Relaxed structures from a DFT study of the intrinsic stacking fault on (111) in a random zinc-blende Ga0.75Al0.25As alloy

They can include metastable forms and reference structures, such as a clean host or a free molecule. Learned potentials proposed many of the starting structures, and made any amorphous part.

The alloy (18 Al, 72 As and 54 Ga atoms), relaxed in r2SCAN:
144
Lattice="12.0314 -6.9463 0 0 13.8927 0 2.0052 1.1577 19.6796" pbc="T T T"
Al 8.022 -2.313 0.401
Ga 12.036 -2.314 0.402
Al 2.006 1.158 0.399
Ga 6.017 1.158 0.396
Al 10.028 1.162 0.401
Ga 4.009 4.632 0.399
Ga 8.024 4.632 0.4
Ga 12.031 4.634 0.399
Ga 2.005 8.103 0.4
Ga 6.015 8.103 0.396
Ga 10.029 8.101 0.4
Ga 4.012 11.577 0.398
As 8.02 -2.317 2.855
As 12.03 -2.318 2.857
As 2.005 1.159 2.854
As 6.014 1.161 2.854
As 10.023 1.156 2.855
As 4.009 4.631 2.855
As 8.019 4.631 2.855
As 12.033 4.631 2.854
As 2.005 8.104 2.855
As 6.015 8.103 2.855
As 10.025 8.104 2.856
As 4.011 11.577 2.855
Ga 12.032 -4.634 3.68
Ga 6.017 -1.152 3.679
Ga 10.025 -1.159 3.682
Ga 4.008 2.315 3.68
Ga 8.02 2.316 3.68
Ga 12.029 2.313 3.677
Ga 2.001 5.786 3.677
Al 6.014 5.789 3.678
Ga 10.027 5.787 3.676
Al 4.011 9.259 3.679
Al 8.019 9.262 3.68
Ga 2.006 12.739 3.677
As 12.03 -4.633 6.147
As 6.019 -1.156 6.145
As 10.027 -1.161 6.147
As 4.01 2.318 6.147
As 8.021 2.318 6.145
As 12.035 2.315 6.143
As 2.004 5.785 6.146
As 6.012 5.791 6.145
As 10.024 5.789 6.143
As 4.013 9.261 6.145
As 8.017 9.26 6.146
As 2.009 12.738 6.143
Ga 8.023 -2.318 6.973
Ga 12.032 -2.319 6.973
Ga 2.006 1.161 6.971
Ga 6.015 1.16 6.971
Al 10.029 1.155 6.967
Ga 4.01 4.632 6.976
Ga 8.015 4.636 6.971
Al 12.035 4.635 6.964
Ga 2.01 8.099 6.973
Ga 6.015 8.102 6.982
Ga 10.023 8.106 6.974
Al 4.013 11.578 6.967
As 8.018 -2.314 9.44
As 12.034 -2.315 9.439
As 2.003 1.158 9.439
As 6.013 1.156 9.439
As 10.028 1.156 9.433
As 4.011 4.628 9.441
As 8.02 4.632 9.437
As 12.035 4.633 9.431
As 2.008 8.102 9.441
As 6.016 8.106 9.444
As 10.026 8.108 9.44
As 4.01 11.576 9.435
Ga 12.031 -4.627 10.259
Ga 6.01 -1.16 10.261
Ga 10.026 -1.162 10.259
Ga 4.007 2.311 10.259
Al 8.021 2.314 10.251
Al 12.033 2.318 10.252
Ga 2.01 5.787 10.261
Ga 6.014 5.791 10.26
Al 10.028 5.791 10.25
Ga 4.012 9.262 10.261
Ga 8.022 9.265 10.26
Ga 2.009 12.736 10.262
As 12.031 -4.63 12.714
As 6.015 -1.157 12.715
As 10.028 -1.159 12.715
As 4.013 2.313 12.714
As 8.022 2.315 12.708
As 12.033 2.315 12.709
As 2.007 5.788 12.716
As 6.019 5.788 12.715
As 10.025 5.791 12.708
As 4.01 9.261 12.715
As 8.02 9.263 12.715
As 2.003 12.736 12.716
Ga 10.024 -3.476 13.532
Ga 4.006 -0.003 13.531
Al 8.022 0 13.528
Al 12.032 0.002 13.533
Ga 2.008 3.469 13.53
Al 6.019 3.472 13.531
Ga 10.027 3.476 13.532
Ga 4.015 6.945 13.53
Ga 8.022 6.948 13.533
Ga 12.028 6.949 13.531
Ga 2.006 10.421 13.531
Ga 6.013 10.419 13.531
As 10.024 -3.473 15.99
As 4.01 -0.001 15.988
As 8.018 -0.004 15.984
As 12.03 -0.002 15.988
As 2.005 3.473 15.987
As 6.015 3.471 15.987
As 10.025 3.475 15.987
As 4.01 6.944 15.985
As 8.019 6.945 15.989
As 12.028 6.948 15.985
As 2.004 10.419 15.988
As 6.013 10.418 15.987
Ga 8.016 -2.318 16.807
Al 12.031 -2.316 16.807
Ga 2.004 1.157 16.801
Ga 6.017 1.155 16.808
Ga 10.018 1.159 16.804
Ga 4.013 4.63 16.805
Ga 8.018 4.629 16.806
Al 12.032 4.635 16.802
Al 2.006 8.103 16.804
Ga 6.015 8.102 16.805
Ga 10.023 8.105 16.804
Ga 4.011 11.578 16.804
As 8.024 -2.316 19.262
As 12.033 -2.315 19.263
As 2.008 1.159 19.259
As 6.016 1.158 19.262
As 10.03 1.16 19.261
As 4.012 4.631 19.261
As 8.022 4.633 19.262
As 12.034 4.632 19.258
As 2.006 8.107 19.259
As 6.016 8.104 19.261
As 10.027 8.105 19.261
As 4.011 11.579 19.261

The alloy (18 Al, 72 As and 54 Ga atoms), relaxed in r2SCAN:
144
Lattice="12.0314 -6.9463 0 0 13.8927 0 -2.0052 1.1577 19.6794" pbc="T T T"
Ga 4.009 -2.316 0.397
Al 8.02 -2.312 0.402
Al 2.003 1.158 0.399
Ga 6.015 1.158 0.397
Al 10.025 1.162 0.401
Ga 0.002 4.633 0.402
Ga 4.007 4.631 0.398
Ga 8.021 4.632 0.4
Ga 2.003 8.103 0.401
Ga 6.012 8.103 0.396
Ga 10.026 8.101 0.4
Ga -0.003 11.58 0.399
As 10.026 -5.788 2.856
As 4.011 -2.316 2.854
As 8.022 -2.316 2.856
As 2.005 1.158 2.854
As 6.015 1.16 2.854
As 10.026 1.156 2.854
As -0.002 4.628 2.857
As 4.01 4.63 2.854
As 8.019 4.632 2.855
As 2.006 8.104 2.856
As 6.016 8.104 2.854
As 0.005 11.576 2.855
Al 8.02 -4.63 3.68
Ga 2.009 -1.155 3.68
Ga 6.015 -1.156 3.679
Ga 10.026 -1.156 3.683
Ga 0.002 2.312 3.681
Ga 4.007 2.316 3.679
Ga 8.024 2.314 3.678
Ga 2.002 5.786 3.676
Al 6.013 5.79 3.678
Ga 10.03 5.788 3.674
Ga -0.002 9.257 3.679
Al 4.011 9.262 3.679
As 2.01 -1.158 6.145
As 6.017 -1.16 6.146
As 10.026 -1.161 6.148
As -0.002 2.315 6.147
As 4.011 2.317 6.145
As 8.024 2.317 6.144
As 2.001 5.789 6.145
As 6.012 5.791 6.143
As 10.028 5.791 6.142
As 0.003 9.262 6.145
As 4.009 9.262 6.146
As 8.02 9.259 6.146
Ga 10.026 -5.787 6.975
Ga 4.014 -2.317 6.975
Ga 8.021 -2.32 6.974
Ga 2.005 1.159 6.971
Al 6.019 1.156 6.967
Ga 10.032 1.154 6.971
Ga 0 4.63 6.974
Ga 4.004 4.635 6.971
Al 8.022 4.636 6.966
Ga 2.006 8.102 6.974
Ga 6.013 8.108 6.98
Al 0.002 11.58 6.965
As 4.008 -2.314 9.441
As 8.023 -2.314 9.44
As 2.002 1.155 9.439
As 6.017 1.156 9.433
As 10.029 1.156 9.439
As 0 4.628 9.44
As 4.008 4.632 9.437
As 8.023 4.633 9.432
As 2.005 8.105 9.44
As 6.014 8.109 9.444
As 10.024 8.104 9.44
As -0.001 11.575 9.433
Ga 8.02 -4.627 10.26
Ga 6.015 -1.162 10.26
Ga 10.031 -1.159 10.26
Ga -0.004 2.311 10.259
Al 4.01 2.313 10.251
Al 8.023 2.318 10.253
Ga 2.002 5.792 10.259
Al 6.017 5.791 10.251
Ga 10.03 5.789 10.263
Ga 0.001 9.261 10.26
Ga 4.009 9.265 10.26
Ga 1.998 12.732 10.26
As 8.02 -4.63 12.715
As 2.004 -1.157 12.715
As 6.016 -1.159 12.716
As 10.027 -1.158 12.716
As 0.002 2.313 12.714
As 4.01 2.315 12.708
As 8.022 2.315 12.709
As 2.007 5.788 12.714
As 6.014 5.791 12.709
As 10.023 5.789 12.716
As -0.001 9.261 12.714
As 4.009 9.262 12.715
Ga 10.029 -3.477 13.53
Al 4.011 0 13.528
Al 8.021 0.001 13.533
Al 2.009 3.472 13.531
Ga 6.017 3.476 13.532
Ga 10.027 3.474 13.531
Ga 0.005 6.945 13.529
Ga 4.011 6.948 13.533
Ga 8.017 6.948 13.531
Ga 2.002 10.419 13.531
Ga 6.013 10.417 13.532
Ga -0.004 13.89 13.531
As 6.017 -3.473 15.99
As 10.029 -3.473 15.987
As 0.003 -0.001 15.988
As 4.011 -0.004 15.984
As 8.023 -0.002 15.988
As 2.008 3.471 15.987
As 6.018 3.474 15.987
As 10.029 3.472 15.988
As 0.002 6.944 15.985
As 4.012 6.945 15.988
As 8.021 6.948 15.985
As 2.006 10.418 15.987
Ga 10.027 -5.789 16.801
Al 8.023 -2.316 16.808
Ga 2.009 1.156 16.808
Ga 6.01 1.158 16.805
Al 10.029 1.156 16.804
Ga 0.005 4.63 16.804
Ga 4.01 4.629 16.806
Al 8.024 4.635 16.802
Ga 2.007 8.101 16.804
Ga 6.015 8.105 16.803
Ga 0.003 11.578 16.804
Ga 4.008 11.574 16.807
As 10.026 -5.788 19.259
As 4.01 -2.316 19.262
As 8.019 -2.315 19.263
As 2.002 1.159 19.262
As 6.016 1.16 19.261
As 10.023 1.16 19.26
As -0.002 4.631 19.26
As 4.009 4.633 19.261
As 8.02 4.632 19.258
As 2.002 8.104 19.26
As 6.013 8.105 19.26
As -0.002 11.578 19.261

The alloy (18 Al, 72 As and 54 Ga atoms), relaxed in r2SCAN:
144
Lattice="12.0314 -6.9463 0 0 13.8927 0 0 -2.3154 19.6794" pbc="T T T"
Ga 10.028 -5.793 0.401
Ga 4.01 -2.318 0.397
Al 8.021 -2.315 0.401
Al 2.005 1.156 0.4
Ga 6.016 1.156 0.396
Al 10.026 1.159 0.4
Ga 0.003 4.63 0.401
Ga 4.008 4.629 0.398
Ga 8.023 4.63 0.4
Ga 12.03 4.631 0.399
Ga 2.004 8.101 0.401
Ga 6.013 8.101 0.395
As 10.026 -5.789 2.856
As 4.01 -2.314 2.855
As 8.02 -2.316 2.855
As 12.029 -2.318 2.856
As 2.005 1.159 2.855
As 6.015 1.161 2.854
As 10.024 1.158 2.854
As 4.01 4.631 2.855
As 8.02 4.633 2.855
As 2.007 8.105 2.856
As 6.015 8.104 2.854
As 0.003 11.579 2.855
Al 8.02 -4.632 3.681
Ga 2.007 -1.155 3.68
Ga 6.013 -1.152 3.679
Ga 10.026 -1.156 3.681
Ga 0.001 2.313 3.681
Ga 4.008 2.316 3.679
Ga 8.02 2.317 3.679
Ga 12.029 2.316 3.676
Ga 2.001 5.785 3.676
Al 6.015 5.79 3.678
Ga 10.03 5.787 3.676
Al 4.013 9.263 3.679
As 8.021 -4.637 6.146
As 2.006 -1.156 6.147
As 6.017 -1.156 6.146
As 10.028 -1.159 6.146
As -0.001 2.312 6.147
As 4.007 2.318 6.146
As 8.019 2.318 6.144
As 2.006 5.789 6.144
As 6.012 5.79 6.145
As 10.027 5.787 6.145
As 0.003 9.265 6.143
As 4.015 9.263 6.145
Ga 10.027 -5.793 6.975
Ga 4.01 -2.313 6.974
Al 8.023 -2.321 6.969
Ga 2.006 1.158 6.974
Ga 6.01 1.162 6.969
Al 10.03 1.161 6.964
Ga 0.006 4.626 6.971
Ga 4.009 4.631 6.974
Ga 8.018 4.635 6.973
Al 2.009 8.108 6.967
Ga 6.017 8.102 6.981
Ga 0.001 11.58 6.971
As 10.029 -5.789 9.441
As 4.008 -2.318 9.441
As 8.022 -2.317 9.434
As 2.006 1.155 9.44
As 6.014 1.159 9.436
As 10.029 1.16 9.431
As 0.003 4.628 9.439
As 4.01 4.632 9.44
As 8.021 4.635 9.439
As 12.029 4.631 9.438
As 2.004 8.101 9.435
As 6.013 8.105 9.445
Al 8.022 2.318 10.249
Ga 8.021 -4.636 10.26
Ga 2.001 -1.162 10.259
Al 6.016 -1.159 10.251
Al 10.028 -1.155 10.252
Ga 0.005 2.313 10.26
Ga 4.009 2.318 10.258
Ga 2.006 5.787 10.261
Ga 6.015 5.79 10.26
Ga 10.025 5.791 10.26
Ga 0.003 9.262 10.262
Ga 4.002 9.259 10.261
As 8.022 -4.633 12.716
As 2.007 -1.161 12.714
As 6.016 -1.158 12.708
As 10.028 -1.159 12.709
As 0.002 2.315 12.716
As 4.013 2.314 12.714
As 8.019 2.317 12.708
As 12.028 2.316 12.716
As 2.005 5.787 12.715
As 6.014 5.788 12.715
As 10.026 5.789 12.714
As 4.009 9.262 12.716
Al 6.016 -3.473 13.528
Al 10.027 -3.472 13.533
Ga 0.003 -0.004 13.53
Al 4.014 -0.001 13.531
Ga 8.022 0.003 13.532
Ga 2.01 3.471 13.529
Ga 6.017 3.475 13.533
Ga 10.023 3.475 13.531
Ga 0 6.948 13.531
Ga 4.008 6.946 13.531
Ga 8.019 6.943 13.532
Ga 2.001 10.416 13.532
As 6.014 -3.474 15.984
As 10.027 -3.472 15.988
As 0.001 0.003 15.987
As 4.011 0.001 15.987
As 8.022 0.004 15.987
As 2.006 3.474 15.985
As 6.016 3.474 15.988
As 10.025 3.478 15.985
As 0.001 6.949 15.988
As 4.009 6.947 15.987
As 8.02 6.949 15.989
As 2.007 10.422 15.988
Al 10.027 -5.787 16.807
Ga 4.013 -2.315 16.808
Ga 8.014 -2.313 16.804
Ga 2.009 1.159 16.805
Ga 6.014 1.157 16.806
Al 10.028 1.164 16.803
Al 0.002 4.632 16.804
Ga 4.011 4.63 16.804
Ga 8.019 4.634 16.803
Ga 2.007 8.106 16.804
Ga 6.012 8.103 16.807
Ga -0.001 11.579 16.802
As 10.026 -5.791 19.262
As 4.009 -2.318 19.262
As 8.023 -2.317 19.26
As 2.005 1.154 19.261
As 6.016 1.157 19.262
As 10.027 1.156 19.258
As -0.001 4.631 19.259
As 4.009 4.628 19.26
As 8.02 4.629 19.26
As 2.004 8.102 19.261
As 6.017 8.1 19.262
As 0.001 11.576 19.259

The alloy (18 Al, 72 As and 54 Ga atoms), relaxed in r2SCAN:
144
Lattice="12.0314 -6.9463 0 0 13.8927 0 -2.0052 1.1577 19.6795" pbc="T T T"
Ga 10.029 -5.792 0.402
Ga 4.012 -2.317 0.4
Al 8.022 -2.314 0.404
Al 2.007 1.157 0.401
Ga 6.017 1.156 0.399
Al 10.027 1.16 0.404
Ga 0.005 4.631 0.403
Ga 4.01 4.63 0.401
Ga 8.024 4.631 0.403
Ga 2.006 8.101 0.404
Ga 6.015 8.102 0.397
Ga -0.001 11.579 0.405
As 10.025 -5.787 2.858
As 4.008 -2.315 2.857
As 8.019 -2.313 2.859
As 2.004 1.16 2.856
As 6.013 1.161 2.856
As 10.023 1.157 2.858
As -0.003 4.63 2.858
As 4.008 4.632 2.857
As 8.019 4.632 2.859
As 2.004 8.106 2.859
As 6.015 8.105 2.856
As 0.001 11.578 2.86
Al 8.019 -4.628 3.676
Ga 2.005 -1.152 3.677
Ga 6.011 -1.153 3.676
Ga 10.027 -1.157 3.68
Ga 0 2.314 3.677
Ga 4.007 2.316 3.676
Ga 8.019 2.316 3.676
Ga 2 5.787 3.673
Al 6.014 5.79 3.673
Ga 10.028 5.79 3.674
Ga -0.004 9.259 3.676
Al 4.012 9.261 3.675
As 8.021 -4.631 6.131
As 6.015 -1.159 6.131
As 10.025 -1.159 6.133
As -0.001 2.316 6.131
As 4.009 2.316 6.131
As 8.022 2.315 6.132
As 2.007 5.788 6.13
As 6.017 5.791 6.13
As 10.028 5.788 6.131
As 0.002 9.262 6.132
As 4.012 9.261 6.131
As 2.005 12.732 6.132
Ga 10.027 -3.475 6.957
Ga 0.001 0.003 6.953
Ga 4.008 -0.002 6.952
Al 8.018 -0.001 6.956
Ga 2.002 3.474 6.954
Ga 6.014 3.475 6.952
Al 10.027 3.473 6.955
Ga 0.001 6.943 6.953
Ga 4.011 6.946 6.959
Ga 8.025 6.949 6.959
Al 2.008 10.416 6.957
Ga 6.016 10.418 6.958
As 10.027 -3.473 9.423
As 0.003 0.002 9.421
As 4.009 -0.002 9.42
As 8.021 -0.001 9.421
As 2.003 3.475 9.42
As 6.017 3.472 9.42
As 10.029 3.474 9.421
As -0.003 6.949 9.422
As 4.009 6.948 9.423
As 8.024 6.947 9.424
As 2.005 10.419 9.423
As 6.015 10.415 9.424
Ga 8.024 -4.63 10.249
Ga 6.015 -1.165 10.248
Ga -0.002 2.316 10.248
Al 4.011 2.316 10.241
Al 8.024 2.317 10.247
Ga 2.001 5.794 10.246
Al 6.016 5.789 10.242
Ga 10.028 -1.16 10.252
Ga 10.033 5.792 10.25
Ga 0.002 9.263 10.254
Ga 4.008 9.262 10.252
Ga 2.004 12.732 10.251
As 8.021 -4.631 12.715
As 6.016 -1.162 12.714
As 10.029 -1.159 12.717
As 0.001 2.313 12.714
As 4.013 2.316 12.708
As 8.02 2.318 12.713
As 2.007 5.791 12.713
As 6.015 5.791 12.712
As 10.024 5.79 12.716
As -0.002 9.261 12.718
As 4.009 9.262 12.718
As 2.002 12.735 12.716
Ga 10.029 -3.477 13.535
Al 4.011 0 13.526
Al 8.02 0.001 13.531
Al 2.009 3.474 13.528
Ga 6.016 3.478 13.54
Ga 10.026 3.476 13.537
Ga 0.004 6.945 13.534
Ga 4.01 6.948 13.538
Ga 8.018 6.949 13.536
Ga 2.002 10.419 13.536
Ga 6.013 10.415 13.537
Ga -0.005 13.89 13.536
As 6.015 -3.472 15.993
As 10.027 -3.472 15.99
As 0.002 0 15.992
As 4.009 -0.003 15.983
As 8.02 -0.001 15.987
As 2.006 3.472 15.986
As 6.016 3.476 15.994
As 10.027 3.474 15.993
As 0 6.945 15.989
As 4.01 6.945 15.992
As 8.02 6.949 15.989
As 2.004 10.419 15.992
Ga 10.026 -5.788 16.805
Al 8.022 -2.314 16.809
Ga 2.009 1.157 16.809
Ga 6.009 1.158 16.807
Al 10.027 1.157 16.806
Ga 0.005 4.63 16.806
Ga 4.007 4.629 16.81
Al 8.023 4.636 16.808
Ga 2.006 8.102 16.807
Ga 6.014 8.106 16.807
Ga 0.001 11.579 16.809
Ga 4.006 11.576 16.809
As 10.029 -5.79 19.263
As 4.013 -2.318 19.264
As 8.022 -2.316 19.264
As 2.006 1.156 19.263
As 6.02 1.157 19.263
As 10.026 1.159 19.262
As 0.002 4.629 19.262
As 4.012 4.631 19.265
As 8.024 4.63 19.263
As 2.006 8.102 19.263
As 6.017 8.103 19.263
As 0 11.576 19.266

The alloy (18 Al, 72 As and 54 Ga atoms), relaxed in r2SCAN:
144
Lattice="12.0314 -6.9463 0 0 13.8927 0 0 -2.3154 19.6794" pbc="T T T"
Ga 10.028 -5.79 0.402
Ga 4.01 -2.315 0.4
Al 8.021 -2.312 0.404
Al 2.006 1.159 0.401
Ga 6.015 1.158 0.399
Al 10.026 1.162 0.404
Ga 0.003 4.633 0.403
Ga 4.009 4.632 0.401
Ga 8.023 4.633 0.404
Ga 12.03 4.634 0.405
Ga 2.004 8.104 0.404
Ga 6.014 8.104 0.397
As 10.027 -5.79 2.858
As 4.009 -2.318 2.857
As 8.02 -2.316 2.859
As 12.03 -2.319 2.858
As 2.005 1.157 2.857
As 6.015 1.158 2.856
As 10.024 1.155 2.859
As 4.01 4.629 2.858
As 8.021 4.63 2.859
As 2.006 8.103 2.859
As 6.017 8.102 2.856
As 0.003 11.575 2.861
Al 8.02 -4.631 3.675
Ga 2.006 -1.155 3.678
Ga 6.013 -1.156 3.676
Ga 10.027 -1.159 3.68
Ga 0.002 2.312 3.677
Ga 4.009 2.314 3.676
Ga 8.02 2.314 3.676
Ga 12.029 2.31 3.676
Ga 2.001 5.785 3.674
Al 6.015 5.787 3.674
Ga 10.03 5.788 3.675
Al 4.013 9.259 3.675
As 8.021 -4.632 6.131
As 2.004 -1.16 6.132
As 6.013 -1.158 6.131
As 10.025 -1.158 6.134
As 0 2.317 6.132
As 4.009 2.318 6.131
As 8.019 2.319 6.132
As 2.008 5.789 6.131
As 6.016 5.791 6.13
As 10.027 5.79 6.132
As 0.001 9.264 6.132
As 4.011 9.261 6.13
Ga 6.016 -3.477 6.957
Ga 10.026 -3.476 6.957
Ga 0 0.004 6.953
Ga 4.006 0.003 6.952
Al 8.017 0.002 6.954
Ga 2.004 3.474 6.955
Ga 6.011 3.478 6.956
Al 10.026 3.474 6.955
Ga 0.003 6.945 6.952
Ga 4.012 6.945 6.959
Ga 8.022 6.948 6.959
Al 2.008 10.416 6.957
As 6.014 -3.475 9.423
As 10.028 -3.474 9.423
As 0 0.001 9.422
As 4.007 0.001 9.42
As 8.02 0.002 9.418
As 2.002 3.476 9.422
As 6.015 3.474 9.422
As 10.028 3.475 9.421
As 0.002 6.948 9.421
As 4.01 6.946 9.424
As 8.022 6.941 9.424
As 2.008 10.421 9.423
Ga 8.022 -4.638 10.245
Al 6.016 -1.156 10.244
Al 10.027 -1.155 10.245
Ga 0.002 2.312 10.25
Ga 4.006 2.321 10.245
Al 8.023 2.318 10.247
Ga 2.006 5.791 10.249
Ga 6.013 5.788 10.249
Ga 2.002 -1.157 10.25
Ga 10.03 5.79 10.252
Ga 0.005 9.265 10.253
Ga 4.009 9.259 10.252
As 8.022 -4.636 12.712
As 2.007 -1.16 12.716
As 6.018 -1.158 12.709
As 10.027 -1.156 12.712
As 0.003 2.314 12.716
As 4.012 2.317 12.712
As 8.019 2.318 12.714
As 12.029 2.315 12.718
As 2.003 5.788 12.715
As 6.014 5.788 12.716
As 10.027 5.789 12.717
As 4.008 9.26 12.717
Al 6.017 -3.475 13.526
Al 10.025 -3.473 13.53
Ga 0.004 -0.004 13.536
Al 4.014 0 13.529
Ga 8.022 0.004 13.54
Ga 2.01 3.472 13.533
Ga 6.015 3.475 13.538
Ga 10.024 3.475 13.537
Ga 0 6.948 13.537
Ga 4.007 6.944 13.536
Ga 8.018 6.941 13.536
Ga 2.001 10.416 13.535
As 6.015 -3.477 15.983
As 10.026 -3.475 15.987
As 0.002 0.001 15.991
As 4.012 -0.002 15.986
As 8.022 0.002 15.993
As 2.006 3.472 15.988
As 6.015 3.472 15.993
As 10.025 3.475 15.99
As 0.001 6.946 15.993
As 4.009 6.945 15.991
As 8.02 6.947 15.992
As 2.007 10.419 15.991
Al 10.027 -5.788 16.809
Ga 4.015 -2.316 16.809
Ga 8.014 -2.316 16.807
Ga 2.011 1.157 16.806
Ga 6.013 1.156 16.81
Al 10.028 1.162 16.808
Al 0.001 4.629 16.806
Ga 4.011 4.629 16.808
Ga 8.019 4.632 16.807
Ga 2.007 8.105 16.809
Ga 6.012 8.103 16.809
Ga 0 11.577 16.806
As 10.026 -5.786 19.264
As 4.009 -2.314 19.263
As 8.023 -2.313 19.263
As 12.03 -2.312 19.262
As 2.006 1.159 19.262
As 6.016 1.161 19.265
As 10.028 1.16 19.263
As 4.009 4.632 19.264
As 8.021 4.633 19.263
As 2.004 8.106 19.265
As 6.017 8.105 19.264
As 0.002 11.579 19.263

The alloy (18 Al, 72 As and 54 Ga atoms), relaxed in r2SCAN:
144
Lattice="12.0314 -6.9463 0 0 13.8927 0 2.0052 1.1577 19.6795" pbc="T T T"
Al 8.02 -2.314 0.404
Ga 12.034 -2.315 0.403
Al 2.004 1.157 0.401
Ga 6.014 1.156 0.399
Al 10.025 1.159 0.404
Ga 4.007 4.63 0.401
Ga 8.022 4.631 0.403
Ga 12.028 4.632 0.404
Ga 2.003 8.101 0.404
Ga 6.012 8.102 0.397
Ga 10.027 8.101 0.402
Ga 4.009 11.576 0.4
As 8.022 -2.313 2.859
As 12.032 -2.316 2.858
As 2.007 1.16 2.857
As 6.016 1.161 2.856
As 10.027 1.158 2.858
As 4.011 4.632 2.858
As 8.023 4.632 2.858
As 12.036 4.631 2.86
As 2.008 8.106 2.859
As 6.019 8.105 2.856
As 10.028 8.105 2.858
As 4.011 11.578 2.857
Ga 12.034 -4.632 3.677
Ga 6.014 -1.154 3.675
Ga 10.029 -1.156 3.68
Ga 4.01 2.316 3.677
Ga 8.022 2.316 3.676
Ga 12.03 2.313 3.677
Ga 2.003 5.787 3.674
Al 6.017 5.79 3.673
Ga 10.031 5.789 3.675
Al 4.015 9.261 3.675
Al 8.022 9.264 3.675
Ga 2.008 12.74 3.677
As 12.03 -4.629 6.132
As 6.013 -1.159 6.131
As 10.024 -1.159 6.133
As 4.009 2.317 6.131
As 8.018 2.316 6.131
As 12.033 2.316 6.133
As 2.007 5.788 6.131
As 6.015 5.789 6.13
As 10.027 5.789 6.131
As 4.011 9.26 6.131
As 8.02 9.261 6.131
As 2.004 12.732 6.132
Ga 10.026 -3.475 6.957
Ga 4.007 0.001 6.952
Al 8.016 -0.001 6.955
Ga 12.032 -0.006 6.953
Ga 2.004 3.473 6.954
Ga 6.011 3.476 6.956
Al 10.024 3.472 6.953
Ga 4.012 6.944 6.959
Ga 8.019 6.948 6.958
Ga 12.033 6.951 6.953
Al 2.01 10.416 6.959
Ga 6.015 10.418 6.958
As 10.027 -3.477 9.423
As 4.012 0.002 9.421
As 8.019 -0.003 9.42
As 12.032 0 9.422
As 2.004 3.474 9.422
As 6.014 3.473 9.422
As 10.026 3.473 9.418
As 4.007 6.948 9.424
As 8.021 6.947 9.423
As 12.033 6.949 9.421
As 2.008 10.421 9.423
As 6.015 10.419 9.424
Ga 12.034 -4.63 10.249
Ga 10.027 -1.165 10.247
Ga 4.007 2.316 10.247
Al 8.023 2.314 10.246
Al 12.034 2.319 10.248
Ga 2.006 5.786 10.25
Ga 6.012 5.793 10.246
Al 10.028 5.789 10.245
Ga 8.019 9.262 10.248
Ga 2.01 12.74 10.25
Ga 6.013 -1.161 10.251
Ga 4.013 9.263 10.253
As 12.032 -4.63 12.716
As 6.012 -1.159 12.716
As 10.028 -1.162 12.713
As 4.012 2.313 12.714
As 8.024 2.316 12.711
As 12.032 2.317 12.713
As 2.008 5.787 12.716
As 6.018 5.791 12.713
As 10.026 5.791 12.713
As 4.01 9.261 12.718
As 8.019 9.262 12.715
As 2.003 12.737 12.716
Ga 10.024 -3.478 13.536
Ga 4.006 -0.002 13.536
Al 8.022 -0.001 13.526
Al 12.031 0 13.532
Ga 2.009 3.469 13.535
Al 6.019 3.474 13.529
Ga 10.028 3.478 13.541
Ga 4.015 6.945 13.533
Ga 8.021 6.949 13.537
Ga 12.03 6.949 13.537
Ga 2.006 10.423 13.536
Ga 6.013 10.419 13.537
As 10.026 -3.472 15.992
As 4.013 0.001 15.992
As 8.02 -0.003 15.983
As 12.032 -0.001 15.988
As 2.007 3.474 15.99
As 6.017 3.472 15.986
As 10.027 3.476 15.994
As 4.011 6.945 15.988
As 8.021 6.946 15.992
As 12.031 6.949 15.99
As 2.006 10.42 15.992
As 6.015 10.419 15.992
Ga 8.017 -2.317 16.809
Al 12.032 -2.315 16.809
Ga 2.006 1.158 16.806
Ga 6.02 1.157 16.809
Ga 10.019 1.158 16.807
Ga 4.016 4.63 16.807
Ga 8.018 4.629 16.81
Al 12.034 4.636 16.808
Al 2.006 8.103 16.806
Ga 6.016 8.102 16.807
Ga 10.024 8.106 16.807
Ga 4.012 11.579 16.808
As 8.02 -2.318 19.264
As 12.029 -2.316 19.264
As 2.005 1.157 19.263
As 6.013 1.156 19.263
As 10.026 1.157 19.263
As 4.009 4.629 19.263
As 8.019 4.631 19.265
As 12.031 4.63 19.263
As 2.002 8.105 19.262
As 6.013 8.102 19.263
As 10.024 8.103 19.263
As 4.007 11.576 19.265
